Relaxed structures from a DFT study of Ge on Al's site in GaAl7N8 (Cm)

They can include metastable forms and reference structures, such as a clean host or a free molecule. Learned potentials proposed many of the starting structures, and made any amorphous part.

A periodic cell (Al27Ga4GeN32, charge -2, atomic moments summing to 0.5 μB), relaxed in r2SCAN:
64
Lattice="-5.0094 -6.2314 -5.3961 5.0094 -6.2314 5.3961 -5.0098 -6.2314 5.3975" pbc="T T T"
Al -5.009 -7.727 -2.714
N -4.39 -9.335 -1.885
Al -2.498 -9.348 -1.819
Al -2.358 -6.243 -1.793
Al -2.379 -3.123 -1.808
N -4.189 -6.406 -1.68
Ga -5.027 -9.313 -0.056
N -1.899 -9.372 -0.003
N -6.957 -9.324 -0.022
Al -4.969 -6.237 -0.005
Ga 0.002 -6.249 0.031
N -1.891 -3.127 0.046
Al -0.007 -3.099 0.035
Ga -0.016 -12.434 0.085
N -1.922 -6.244 0.054
N -4.522 -10.939 0.76
Al -7.404 -10.907 0.929
Al -2.625 -10.923 0.854
N 0.753 -10.839 0.864
N -4.384 -7.772 0.946
Al -2.496 -7.815 0.918
N 0.623 -7.834 0.927
Al -2.503 -4.681 0.914
N 0.63 -4.644 0.918
N 0.639 -1.597 0.927
N -6.876 -14.06 2.677
Al -5.007 -14.066 2.688
N -1.924 -14.044 2.703
Ge -0.147 -11.164 2.713
N -6.773 -10.917 2.709
Al -4.754 -10.903 2.686
N -2.766 -10.875 2.664
N -1.89 -7.817 2.714
Al 0.03 -7.826 2.705
Al -5.021 -7.749 2.717
N -1.899 -4.683 2.709
Al 0.002 -4.668 2.693
N -4.421 -15.61 3.592
Al -2.524 -15.593 3.593
N -4.47 -12.578 3.617
Al -2.56 -12.464 3.563
Al -2.608 -9.336 3.603
N 0.796 -9.229 3.599
N -4.391 -6.214 3.583
Al -2.501 -6.246 3.603
N 0.582 -6.229 3.552
Al 2.48 -6.246 3.564
N -4.522 -9.236 3.669
Ga 0.017 -9.378 5.318
Al -0.018 -6.269 5.346
Al -4.98 -15.593 5.406
N -1.89 -12.467 5.366
N -1.95 -9.355 5.377
N -1.905 -6.265 5.386
N 3.018 -6.24 5.361
Al -2.499 -14.018 6.285
Al -2.488 -10.912 6.273
N 0.616 -10.941 6.328
Al -2.494 -7.803 6.299
N 0.605 -7.769 6.31
Al 2.492 -7.795 6.296
N -1.879 -13.988 8.057
N -1.904 -10.915 8.08
Al -0.004 -10.92 8.102

A periodic cell (Al27Ga4GeN32, atomic moments summing to 0.7 μB), relaxed in r2SCAN:
64
Lattice="-5.0094 -6.2314 -5.3961 5.0094 -6.2314 5.3961 -5.0098 -6.2314 5.3975" pbc="T T T"
Al -4.999 -7.834 -2.706
N -4.38 -9.368 -1.839
Al -2.485 -9.347 -1.815
N -4.316 -6.377 -1.775
Al -2.448 -6.258 -1.804
Al -2.419 -3.084 -1.798
N -6.922 -12.455 0.006
Ga -0.009 -12.46 0.015
N -6.978 -9.347 0.003
Ga -5.024 -9.333 -0.01
N -1.903 -9.34 -0.009
Al 0.001 -9.34 0.017
Al -4.993 -6.224 -0.011
N -1.936 -6.228 0.007
N -1.882 -3.11 0.014
Al -7.504 -10.905 0.93
N -4.434 -10.93 0.896
Al -2.552 -10.894 0.852
N -4.393 -7.752 0.924
Al -2.502 -7.787 0.9
N 0.619 -7.811 0.917
Al -2.492 -4.666 0.902
N 0.627 -4.638 0.916
N 0.621 -1.587 0.917
N 0.597 -10.869 0.989
N -2.068 -10.893 2.647
N -6.878 -14.036 2.683
Al -4.994 -14.031 2.696
N -1.893 -14.021 2.699
N -6.893 -10.905 2.716
Al -4.986 -10.903 2.692
Al -4.996 -7.765 2.698
N -1.895 -7.785 2.7
Al 0.006 -7.739 2.687
N -1.895 -4.663 2.7
Al 0.004 -4.669 2.693
Ge -0.041 -10.891 2.857
N -4.413 -15.584 3.612
Al -2.512 -15.577 3.595
N -4.4 -12.471 3.557
Al -2.513 -12.469 3.59
N -4.438 -9.33 3.596
Al -2.543 -9.328 3.586
N 0.722 -9.199 3.581
N -4.379 -6.217 3.576
Al -2.486 -6.22 3.598
N 0.594 -6.206 3.594
Al 2.499 -6.225 3.58
Ga -5.005 -12.456 5.395
N -1.897 -12.461 5.383
Al -4.994 -9.344 5.401
N -1.955 -9.338 5.378
Ga 0.002 -9.346 5.382
Al -0.005 -6.232 5.391
N 3.05 -6.226 5.384
Al -2.497 -14.01 6.297
Al -2.489 -10.903 6.287
N 0.626 -10.93 6.317
Al -2.496 -7.784 6.298
N 0.618 -7.754 6.316
Al 2.508 -7.787 6.296
N -1.87 -13.99 8.08
N -1.889 -10.906 8.085
Al 0.008 -10.903 8.097

A periodic cell (Al55Ga8GeN64, charge +1), relaxed in r2SCAN:
128
Lattice="-10.0192 -6.2314 0.0014 10.0192 -6.2314 -0.0014 -0.0004 -6.2314 10.7936" pbc="T T T"
N -1.897 -9.35 0.005
N -6.912 -6.232 0.004
N 3.106 -6.23 0.004
Al 5.011 -6.232 -0.001
N 8.067 -6.23 -0.001
N -1.903 -3.114 0.003
Al 0.003 -3.119 -0.001
N 3.052 -3.117 -0.001
Al -2.517 -10.902 0.878
N 0.622 -10.873 0.931
Al 2.549 -10.909 0.903
Al -7.505 -7.789 0.906
N -4.396 -7.758 0.923
Al -2.506 -7.79 0.904
N 0.616 -7.823 0.925
Al 2.512 -7.783 0.905
N 5.622 -7.755 0.923
Al 7.512 -7.796 0.903
N -4.398 -4.704 0.923
Al -2.502 -4.67 0.905
Al 2.505 -4.677 0.906
N 5.625 -4.706 0.928
N 0.613 -4.64 0.924
N 0.617 -1.587 0.924
N -1.888 -10.902 2.7
Ge 0.004 -10.901 2.703
N 3.112 -10.908 2.701
N -6.908 -7.788 2.703
Al -5.005 -7.788 2.699
N -1.895 -7.797 2.701
Al -0.004 -7.766 2.689
N 3.11 -7.784 2.702
Al 5.012 -7.786 2.698
N 8.124 -7.789 2.699
Al -4.996 -4.675 2.702
N -1.902 -4.67 2.703
Al 0 -4.671 2.701
N 3.108 -4.677 2.702
Al 5.001 -4.675 2.701
Al -0.005 -1.584 2.688
Al -2.504 -12.487 3.611
N 0.6 -12.454 3.592
Al 2.539 -12.467 3.595
N -4.415 -9.351 3.596
N 0.631 -9.352 3.56
Al -7.497 -9.349 3.601
Al -2.527 -9.323 3.607
Al 2.562 -9.344 3.6
N 5.599 -9.345 3.597
Al 7.504 -9.35 3.595
N -4.387 -6.233 3.563
Al -2.49 -6.229 3.601
N 0.592 -6.234 3.599
Al 2.497 -6.229 3.596
N 5.637 -6.226 3.557
N 0.625 -3.111 3.564
Ga -5.014 -12.46 5.401
N -1.898 -12.461 5.396
Al -0.002 -12.463 5.427
N 3.05 -12.464 5.394
Ga 5.01 -12.463 5.401
Ga 10.014 -9.35 5.399
N -6.911 -9.348 5.399
Al -5.007 -9.348 5.403
N -1.952 -9.348 5.392
Ga -0.01 -9.344 5.43
N 3.106 -9.346 5.399
Al 5.018 -9.346 5.401
N 8.062 -9.347 5.394
N -1.903 -6.232 5.4
Al 0.002 -6.229 5.4
N 3.054 -6.23 5.393
Al -2.504 -14.021 6.307
N 0.617 -13.988 6.316
Al 2.513 -14.027 6.304
Al -7.51 -10.902 6.305
N -4.394 -10.872 6.321
Al -2.506 -10.908 6.308
N 0.618 -10.936 6.318
Al 2.516 -10.902 6.307
N 5.622 -10.872 6.321
Al 7.515 -10.908 6.304
N -4.396 -7.822 6.321
Al -2.505 -7.782 6.307
N 0.618 -7.757 6.318
Al 2.514 -7.789 6.304
N 5.624 -7.819 6.319
N 0.615 -4.706 6.321
Al -5.007 -14.022 8.1
N -1.895 -14.018 8.098
Al 0.005 -14.017 8.099
N 3.11 -14.026 8.097
N -6.906 -10.901 8.098
Al -5.006 -10.903 8.1
N -1.896 -10.909 8.096
Al 0.003 -10.907 8.104
N 3.111 -10.901 8.098
Al 5.012 -10.903 8.1
N 8.123 -10.91 8.098
Al -5.009 -7.792 8.1
N -1.895 -7.784 8.097
Al 0.004 -7.788 8.101
N 3.111 -7.793 8.097
Al 0.002 -4.675 8.097
Al -2.489 -15.579 8.989
N 0.594 -15.582 8.997
Al 2.501 -15.58 8.987
Al -7.49 -12.462 8.992
N -4.417 -12.463 8.994
Al -2.513 -12.463 8.989
N 0.628 -12.463 8.958
Al 2.525 -12.463 8.994
N 5.602 -12.463 8.995
Al 7.503 -12.464 8.984
N -4.382 -9.346 8.958
Al -2.486 -9.347 8.993
N 0.594 -9.347 8.995
Al 2.498 -9.347 8.99
N 5.637 -9.347 8.958
N 0.63 -6.228 8.962
Al 0 -15.555 10.78
N 3.049 -15.579 10.792
Al -5.001 -12.463 10.793
N -1.958 -12.465 10.792
Ga -0.005 -12.457 10.789
Ga -5.01 -9.345 10.789
Ga 5.004 -9.345 10.79
Ga -0.009 -6.257 10.776

A periodic cell (Al55Ga8GeN64, charge -1), relaxed in r2SCAN:
128
Lattice="-10.0192 -6.2314 0.0014 10.0192 -6.2314 -0.0014 -0.0004 -6.2314 10.7936" pbc="T T T"
Ga 0.007 -12.444 0.008
N -1.89 -9.366 0.009
Al 0.019 -9.361 0.005
Al -4.965 -6.238 0.001
N -1.935 -6.238 0.002
Ga 0.024 -6.23 0.005
N 8.072 -6.212 0.004
Ga -4.972 -3.108 0
N -1.878 -3.109 0.006
Al 0.035 -3.114 0.007
N 5.502 -4.703 0.787
Al -2.623 -10.899 0.886
N 0.742 -10.871 0.858
Al 2.596 -10.91 0.901
Al -7.507 -7.773 0.905
N -4.369 -7.762 0.926
Al -2.476 -7.809 0.918
N 0.619 -7.834 0.923
Al 2.512 -7.802 0.903
Al 7.544 -7.775 0.917
N 5.648 -7.747 0.924
N -4.36 -4.706 0.919
Al -2.466 -4.67 0.909
Al 2.57 -4.679 0.924
N 0.65 -4.642 0.924
N 0.62 -1.577 0.924
Al -4.768 -10.906 2.704
N -2.765 -10.89 2.699
Ge -0.065 -10.913 2.704
N 3.177 -10.912 2.701
Al -9.98 -7.787 2.716
N -6.893 -7.775 2.68
Al -5.014 -7.76 2.701
N -1.872 -7.809 2.715
Al 0.035 -7.797 2.712
N 3.122 -7.801 2.68
Al 5.003 -7.817 2.698
N 8.147 -7.772 2.712
Al -4.955 -4.677 2.703
N -1.864 -4.668 2.703
Al 0.043 -4.673 2.702
N 3.191 -4.68 2.702
Al -2.59 -12.467 3.604
N 0.723 -12.531 3.647
Al 2.574 -12.467 3.602
Al -7.428 -9.359 3.587
Al 2.596 -9.351 3.602
N 5.635 -9.361 3.597
Al -2.623 -9.324 3.608
N 0.742 -9.299 3.597
Al 7.538 -9.338 3.59
N 5.532 -6.344 3.635
N -4.348 -6.22 3.563
Al -2.454 -6.235 3.596
N 0.628 -6.23 3.595
Al 2.559 -6.222 3.581
N 0.666 -3.123 3.558
N -4.524 -9.233 3.673
N -1.888 -12.457 5.384
Al 0.023 -12.462 5.392
N 3.106 -12.463 5.41
Ga 0.008 -9.353 5.383
Ga -9.992 -9.343 5.388
N -6.931 -9.346 5.427
Al -5.034 -9.329 5.431
N -1.945 -9.348 5.383
N 3.154 -9.349 5.411
Al 5.056 -9.346 5.404
N 8.087 -9.344 5.394
Ga -4.966 -6.234 5.405
N -1.877 -6.234 5.401
Al 0.036 -6.236 5.393
N 3.029 -6.234 5.416
Ga 4.975 -6.246 5.43
Al -2.481 -14.011 6.301
N 0.622 -13.983 6.329
Al 2.513 -14.016 6.305
Al -7.516 -10.902 6.316
N -4.394 -10.871 6.324
Al -2.499 -10.907 6.289
N 0.638 -10.937 6.316
Al 2.537 -10.903 6.3
N 5.659 -10.872 6.327
Al 7.549 -10.907 6.304
N -4.371 -7.82 6.342
Al -2.48 -7.79 6.305
N 0.621 -7.766 6.326
Al 2.512 -7.802 6.304
N 5.649 -7.824 6.337
N 0.614 -4.705 6.328
Al -4.993 -14.023 8.098
N -1.881 -14.019 8.1
Al 0.015 -14.02 8.102
N 3.122 -14.028 8.099
Al -10.005 -10.908 8.106
N -6.893 -10.903 8.106
Al -4.991 -10.904 8.103
N -1.886 -10.909 8.09
Al 0.014 -10.907 8.09
N 3.126 -10.902 8.1
Al 5.031 -10.903 8.1
N 8.135 -10.909 8.103
Al -4.995 -7.793 8.1
N -1.881 -7.783 8.102
Al 0.015 -7.786 8.101
N 3.123 -7.793 8.097
N 5.649 -9.338 8.944
Al -2.477 -15.579 8.999
N 0.607 -15.577 8.995
Al 2.513 -15.581 8.996
Al -7.481 -12.464 9.001
N -4.394 -12.463 8.992
Al -2.49 -12.464 8.991
N 0.631 -12.461 8.953
Al 2.524 -12.465 8.988
N 5.612 -12.474 8.98
Al 7.515 -12.463 8.995
N -4.36 -9.349 8.956
Al -2.465 -9.346 8.995
N 0.598 -9.349 8.989
Al 2.499 -9.347 8.985
N 0.641 -6.234 8.959
N 3.101 -15.574 10.785
N -6.864 -12.472 10.789
N 3.084 -12.488 10.782
Al 4.98 -12.483 10.764
N 3.027 -9.328 10.78
Ga 4.972 -9.322 10.764

A periodic cell (Al27Ga4GeN32, charge -1), relaxed in r2SCAN:
64
Lattice="-5.0094 -6.2314 -5.3961 5.0094 -6.2314 5.3961 -5.0098 -6.2314 5.3975" pbc="T T T"
Al -4.961 -7.839 -2.644
N -4.4 -9.464 -1.852
Al -7.502 -9.337 -1.802
Al -2.515 -9.314 -1.823
Al -2.395 -6.319 -1.753
Al -2.487 -3.134 -1.799
N -4.076 -6.806 -1.462
Ga -0.008 -12.45 0.021
N -1.964 -12.44 -0.002
N -6.96 -9.34 0
Ga -5.008 -9.33 -0.016
N -1.911 -9.321 -0.028
Al -4.96 -6.303 0.031
N -1.906 -3.109 0.016
Al -0.002 -3.115 0.04
N -1.855 -6.208 0.057
Al -2.574 -10.861 0.848
Al -7.501 -10.904 0.915
N -4.455 -10.946 0.893
N 0.625 -10.828 0.854
Al -2.534 -7.769 0.878
N 0.635 -7.821 0.915
Al -2.492 -4.673 0.905
N 0.645 -4.638 0.929
N 0.62 -1.582 0.944
N -4.417 -7.815 1.041
N -6.813 -14.058 2.648
N -2.157 -10.791 2.636
Al -4.956 -14.029 2.674
N -1.873 -14.005 2.704
Ge -0.101 -10.995 2.736
N -6.907 -10.936 2.717
Al -4.985 -10.903 2.701
N -1.911 -7.769 2.694
Al -0.016 -7.791 2.677
N -1.907 -4.667 2.702
Al -0.009 -4.723 2.689
Al -5.044 -7.791 2.761
N -4.39 -15.576 3.578
N -4.373 -12.471 3.555
Al -2.468 -12.419 3.572
N -4.476 -9.334 3.648
Al -2.584 -9.285 3.59
N 0.628 -9.303 3.551
N 0.585 -6.259 3.586
N -4.398 -6.227 3.577
Al -2.504 -6.222 3.593
Al 2.487 -6.224 3.588
Al -5.013 -15.546 5.368
Ga -4.957 -12.455 5.404
N -1.879 -12.456 5.387
Ga 0 -9.359 5.382
N -1.955 -9.339 5.374
N -1.914 -6.234 5.392
Al -0.01 -6.244 5.381
Al -2.487 -14.015 6.299
N 0.621 -10.952 6.311
Al -2.477 -10.899 6.297
Al -2.49 -7.785 6.305
N 0.638 -7.762 6.292
Al 2.523 -7.777 6.302
N -1.921 -14.016 8.11
N -1.888 -10.907 8.095
Al 0.007 -10.905 8.097

A periodic cell (Al27Ga4GeN32, charge +1), relaxed in HSE06:
64
Lattice="-5.0094 -6.2314 -5.3961 5.0094 -6.2314 5.3961 -5.0098 -6.2314 5.3975" pbc="T T T"
Al -5.014 -7.808 -2.708
N -4.384 -9.34 -1.836
Al -2.484 -9.347 -1.803
N -4.419 -6.204 -1.816
Al -2.481 -6.232 -1.804
Al -2.458 -3.115 -1.8
N -6.913 -12.463 0.004
N -6.966 -9.347 0.001
Ga -5.014 -9.344 -0.003
N -1.9 -9.349 0.005
N -1.956 -6.23 -0.003
Ga -0.003 -6.227 0.001
N -1.903 -3.115 0
Al -7.48 -10.909 0.903
N -4.395 -10.934 0.922
Al -2.511 -10.902 0.88
N 0.612 -10.878 0.943
N -4.395 -7.756 0.914
Al -2.5 -7.791 0.902
N 0.614 -7.82 0.921
Al -2.497 -4.668 0.907
N 0.613 -4.644 0.921
N 0.614 -1.585 0.919
N -6.908 -14.015 2.702
Al -5.004 -14.022 2.699
N -1.898 -14.023 2.701
N -6.91 -10.908 2.701
Al -5.006 -10.906 2.699
N -1.876 -10.902 2.702
Ge -0.001 -10.903 2.696
Al -5.005 -7.785 2.697
N -1.898 -7.795 2.7
Al -0.004 -7.773 2.689
N -1.897 -4.67 2.701
Al 0.004 -4.672 2.703
N 0.618 -9.371 3.548
N -4.415 -15.58 3.602
Al -2.51 -15.583 3.592
N -4.385 -12.46 3.558
Al -2.499 -12.485 3.608
N -4.417 -9.349 3.593
Al -2.524 -9.325 3.604
N -4.384 -6.23 3.564
Al -2.484 -6.227 3.596
N 0.594 -6.238 3.597
Al 2.499 -6.231 3.587
Al -5.01 -15.56 5.39
N -1.901 -12.461 5.396
Al -0.002 -12.46 5.42
Al -5.004 -9.351 5.401
N -1.955 -9.35 5.393
Ga -0.012 -9.348 5.42
Ga -5.022 -6.253 5.382
Al 0.005 -6.234 5.397
N 3.056 -6.231 5.395
Al -2.499 -14.017 6.303
Al -2.505 -10.91 6.306
N 0.614 -10.933 6.315
Al -2.499 -7.785 6.302
N 0.613 -7.764 6.311
Al 2.508 -7.795 6.299
N -1.899 -14.019 8.099
N -1.899 -10.908 8.099
Al 0.002 -10.906 8.1

A periodic cell (Al27Ga4GeN32, charge -1), relaxed in HSE06:
64
Lattice="-5.0094 -6.2314 -5.3961 5.0094 -6.2314 5.3961 -5.0098 -6.2314 5.3975" pbc="T T T"
Al -4.989 -7.76 -2.685
N -4.387 -9.338 -1.863
Al -2.494 -9.35 -1.805
N -4.271 -6.281 -1.763
Al -2.392 -6.227 -1.805
Al -2.361 -3.124 -1.802
N -1.954 -12.447 0
N -1.9 -9.364 0.004
N -6.971 -9.317 -0.017
Ga -5.04 -9.315 -0.04
Ga -0.027 -6.251 0.045
Al -4.985 -6.231 -0.014
N -1.958 -6.235 0.042
N -1.909 -3.111 0.049
Al -0.023 -3.091 0.045
N -4.521 -10.936 0.772
Al -7.394 -10.91 0.918
Al -2.623 -10.901 0.881
N 0.745 -10.875 0.878
N -4.395 -7.76 0.927
Al -2.501 -7.81 0.916
N 0.613 -7.843 0.937
Al -2.51 -4.67 0.917
N 0.619 -4.64 0.921
N 0.61 -1.564 0.938
N -6.908 -14.051 2.681
Al -5.032 -14.062 2.697
N -1.895 -13.996 2.712
N -6.792 -10.911 2.705
Al -4.766 -10.908 2.699
N -2.789 -10.891 2.693
Ge -0.031 -10.908 2.707
N -1.894 -7.817 2.712
Al 0.02 -7.824 2.709
Al -5.032 -7.747 2.701
N -1.897 -4.668 2.71
Al 0.005 -4.673 2.7
N -4.417 -15.603 3.589
Al -2.516 -15.569 3.589
N -4.5 -12.585 3.635
Al -2.6 -12.463 3.599
Al -2.632 -9.329 3.604
N 0.764 -9.313 3.589
N -4.386 -6.209 3.555
Al -2.492 -6.238 3.592
N 0.588 -6.246 3.569
Al 2.489 -6.231 3.588
N -4.538 -9.225 3.674
Ga -4.998 -18.673 5.402
Al -4.985 -15.598 5.402
N -1.898 -12.456 5.375
N -1.952 -9.35 5.376
Ga 0.011 -9.348 5.372
N -1.913 -6.266 5.38
Al -0.027 -6.26 5.357
Al -2.506 -14.007 6.294
Al -2.496 -10.908 6.284
N 0.604 -10.933 6.315
Al -2.509 -7.795 6.297
N 0.611 -7.757 6.317
Al 2.506 -7.775 6.311
N -1.901 -13.984 8.076
N -1.907 -10.91 8.09
Al -0.007 -10.907 8.091

A periodic cell (Al27Ga4GeN32, charge -3), relaxed in HSE06:
64
Lattice="-5.0094 -6.2314 -5.3961 5.0094 -6.2314 5.3961 -5.0098 -6.2314 5.3975" pbc="T T T"
Al -5.062 -7.657 -2.738
N -4.412 -9.306 -1.901
Al -2.521 -9.342 -1.829
Al -2.361 -6.239 -1.782
Al -2.347 -3.086 -1.791
N -4.166 -6.432 -1.648
Ga -5.03 -9.305 -0.074
N -1.911 -9.378 -0.01
Al 0.019 -9.375 0.03
N -6.963 -9.335 -0.027
Ga 0.015 -6.251 0.04
Al -4.955 -6.235 -0.005
Al 0.025 -3.103 0.033
Ga -0.046 -12.446 0.126
N -1.904 -6.246 0.064
N -1.844 -3.148 0.063
N -4.53 -10.933 0.752
Al -2.641 -10.941 0.826
Al -7.421 -10.908 0.94
N 0.738 -10.851 0.867
N -4.372 -7.776 0.943
Al -2.49 -7.818 0.914
N 0.63 -7.839 0.932
Al -2.496 -4.682 0.916
N 0.647 -4.649 0.913
N 0.659 -1.606 0.921
N -2.765 -10.892 2.636
N -6.874 -14.058 2.685
Al -5.008 -14.069 2.707
N -1.984 -14.11 2.684
Ge -0.253 -11.279 2.669
N -6.783 -10.908 2.718
Al -4.753 -10.905 2.681
Al -4.992 -7.751 2.714
N -1.887 -7.816 2.71
Al 0.039 -7.797 2.722
N -1.912 -4.698 2.711
Al -0.01 -4.631 2.68
Al -2.547 -12.498 3.515
Al 2.451 -6.276 3.545
N 0.559 -6.163 3.535
N -4.443 -15.623 3.613
Al -2.549 -15.621 3.594
N -4.467 -12.573 3.627
Al -2.553 -9.365 3.586
Al -2.508 -6.254 3.609
N -4.394 -6.221 3.594
N -4.492 -9.246 3.662
N 0.938 -8.921 3.772
N -1.88 -12.471 5.337
Ga 0.021 -9.385 5.297
Al -0.018 -6.274 5.338
N 2.994 -6.262 5.336
N -1.943 -9.362 5.377
N -1.908 -6.265 5.389
Al -2.487 -14.021 6.27
Al -2.474 -10.922 6.267
N 0.62 -10.939 6.335
Al -2.481 -7.808 6.303
N 0.577 -7.753 6.348
Al 2.453 -7.825 6.268
N -1.835 -13.974 8.017
N -1.913 -10.921 8.079
Al -0.014 -10.93 8.112

A periodic cell (Al27Ga4GeN32, charge -2, net moment 1 μB), relaxed in HSE06:
64
Lattice="-5.0094 -6.2314 -5.3961 5.0094 -6.2314 5.3961 -5.0098 -6.2314 5.3975" pbc="T T T"
Al -5.012 -7.729 -2.711
N -4.391 -9.336 -1.882
Al -2.499 -9.349 -1.818
Al -2.357 -6.24 -1.794
Al -2.383 -3.118 -1.805
N -4.194 -6.385 -1.694
Ga -5.028 -9.313 -0.056
N -1.899 -9.373 -0.003
N -6.959 -9.326 -0.022
Ga 0.002 -6.253 0.037
Al -4.966 -6.235 -0.008
N -1.887 -3.126 0.048
Al -0.005 -3.099 0.037
Ga -0.014 -12.44 0.069
N -1.922 -6.243 0.053
N -4.519 -10.94 0.759
Al -7.405 -10.909 0.93
Al -2.624 -10.924 0.853
N 0.746 -10.856 0.876
N -4.383 -7.771 0.939
Al -2.493 -7.815 0.916
N 0.624 -7.84 0.929
Al -2.5 -4.678 0.914
N 0.633 -4.646 0.915
N 0.637 -1.591 0.927
N -6.878 -14.06 2.679
Al -5.007 -14.068 2.693
N -1.929 -14.047 2.703
Ge -0.154 -11.172 2.694
N -6.78 -10.913 2.71
Al -4.755 -10.902 2.687
N -2.772 -10.874 2.664
Al -5.018 -7.75 2.712
N -1.89 -7.815 2.711
Al 0.032 -7.829 2.711
N -1.899 -4.684 2.709
Al 0.003 -4.667 2.691
N -4.422 -15.613 3.598
Al -2.525 -15.594 3.592
N -4.473 -12.578 3.621
Al -2.561 -12.465 3.559
Al -2.602 -9.334 3.603
N 0.798 -9.214 3.619
N -4.391 -6.216 3.578
Al -2.499 -6.246 3.6
N 0.581 -6.225 3.552
Al 2.478 -6.249 3.562
N -4.517 -9.234 3.67
Ga 0.02 -9.371 5.327
Al -0.02 -6.269 5.346
Al -4.981 -15.602 5.413
N -1.887 -12.465 5.36
N -1.946 -9.355 5.378
N -1.908 -6.266 5.385
N 3.026 -6.241 5.36
Al -2.496 -14.016 6.282
Al -2.484 -10.913 6.273
N 0.617 -10.939 6.326
Al -2.492 -7.804 6.3
N 0.604 -7.765 6.317
Al 2.492 -7.795 6.295
N -1.877 -13.987 8.052
N -1.905 -10.916 8.081
Al -0.004 -10.92 8.101

A periodic cell (Al27Ga4GeN32, net moment 1 μB), relaxed in HSE06:
64
Lattice="-5.0094 -6.2314 -5.3961 5.0094 -6.2314 5.3961 -5.0098 -6.2314 5.3975" pbc="T T T"
Al -4.997 -7.832 -2.708
N -4.382 -9.366 -1.838
Al -2.483 -9.345 -1.814
N -4.32 -6.363 -1.79
Al -2.447 -6.258 -1.805
Al -2.421 -3.083 -1.801
N -6.925 -12.454 0.008
Ga -0.011 -12.458 0.02
N -6.98 -9.349 0.005
Ga -5.026 -9.333 -0.009
N -1.905 -9.341 -0.008
Al 0 -9.341 0.023
Al -4.997 -6.216 -0.018
N -1.936 -6.228 0.006
N -1.883 -3.109 0.012
Al -7.508 -10.905 0.935
N -4.432 -10.928 0.895
Al -2.547 -10.895 0.854
Al -2.503 -7.786 0.899
N 0.618 -7.809 0.916
N -4.395 -7.749 0.918
Al -2.489 -4.666 0.903
N 0.627 -4.638 0.915
N 0.619 -1.587 0.914
N 0.585 -10.871 1.014
N -2.042 -10.894 2.646
N -6.877 -14.036 2.683
Al -4.993 -14.033 2.696
N -1.894 -14.022 2.699
N -6.894 -10.905 2.716
Al -4.987 -10.903 2.691
Al -4.994 -7.764 2.697
N -1.895 -7.786 2.699
Al 0.009 -7.741 2.688
N -1.894 -4.664 2.7
Al 0.007 -4.668 2.694
Ge -0.043 -10.894 2.866
N -4.412 -15.585 3.618
Al -2.51 -15.579 3.596
N -4.401 -12.47 3.557
Al -2.514 -12.469 3.588
N -4.435 -9.331 3.594
Al -2.541 -9.33 3.586
N 0.716 -9.215 3.569
N -4.38 -6.216 3.582
Al -2.485 -6.22 3.599
N 0.594 -6.207 3.594
Al 2.5 -6.225 3.579
Ga -5.004 -12.455 5.394
N -1.901 -12.462 5.381
Al -4.995 -9.344 5.398
N -1.955 -9.338 5.377
Ga 0.001 -9.35 5.378
Al -0.006 -6.232 5.392
N 3.051 -6.227 5.384
Al -2.496 -14.01 6.298
Al -2.487 -10.903 6.287
N 0.628 -10.928 6.318
Al -2.495 -7.785 6.298
N 0.616 -7.758 6.314
Al 2.508 -7.788 6.295
N -1.869 -13.991 8.08
N -1.89 -10.905 8.085
Al 0.01 -10.902 8.098

A periodic cell (Al27Ga4GeN32, charge +1), relaxed in DD-RSH-CAM:
64
Lattice="-5.0094 -6.2314 -5.3961 5.0094 -6.2314 5.3961 -5.0098 -6.2314 5.3975" pbc="T T T"
Al -5.014 -7.808 -2.708
N -4.383 -9.34 -1.839
Al -2.485 -9.346 -1.804
N -4.419 -6.203 -1.816
Al -2.481 -6.232 -1.804
Al -2.458 -3.116 -1.801
N -6.914 -12.462 0.005
N -6.968 -9.348 0.001
Ga -5.012 -9.344 -0.004
N -1.901 -9.349 0.005
N -1.957 -6.23 -0.004
Ga -0.002 -6.227 0.001
N -1.904 -3.115 -0.001
Al -7.481 -10.908 0.903
N -4.393 -10.935 0.922
Al -2.51 -10.903 0.88
N 0.611 -10.877 0.945
N -4.395 -7.754 0.915
Al -2.501 -7.79 0.902
N 0.614 -7.822 0.922
Al -2.498 -4.669 0.907
N 0.613 -4.642 0.922
N 0.614 -1.587 0.92
N -6.907 -14.014 2.702
Al -5.004 -14.02 2.699
N -1.897 -14.023 2.701
N -6.908 -10.908 2.701
Al -5.004 -10.907 2.698
N -1.872 -10.901 2.702
Ge 0 -10.902 2.696
Al -5.005 -7.785 2.696
N -1.898 -7.795 2.7
Al -0.004 -7.774 2.689
N -1.897 -4.669 2.701
Al 0.004 -4.672 2.702
N 0.618 -9.373 3.546
N -4.416 -15.58 3.602
Al -2.51 -15.583 3.593
N -4.383 -12.46 3.556
Al -2.497 -12.485 3.607
N -4.416 -9.349 3.593
Al -2.523 -9.325 3.604
N -4.383 -6.23 3.562
Al -2.484 -6.227 3.596
N 0.594 -6.238 3.597
Al 2.498 -6.231 3.587
Al -5.011 -15.56 5.391
N -1.902 -12.461 5.396
Al -0.003 -12.46 5.421
Al -5.004 -9.351 5.401
N -1.956 -9.349 5.393
Ga -0.011 -9.348 5.42
Ga -5.02 -6.253 5.382
Al 0.005 -6.233 5.398
N 3.054 -6.231 5.395
Al -2.5 -14.018 6.303
Al -2.506 -10.909 6.306
N 0.613 -10.935 6.317
Al -2.5 -7.785 6.303
N 0.613 -7.761 6.313
Al 2.507 -7.794 6.299
N -1.899 -14.02 8.099
N -1.899 -10.908 8.099
Al 0.002 -10.906 8.1
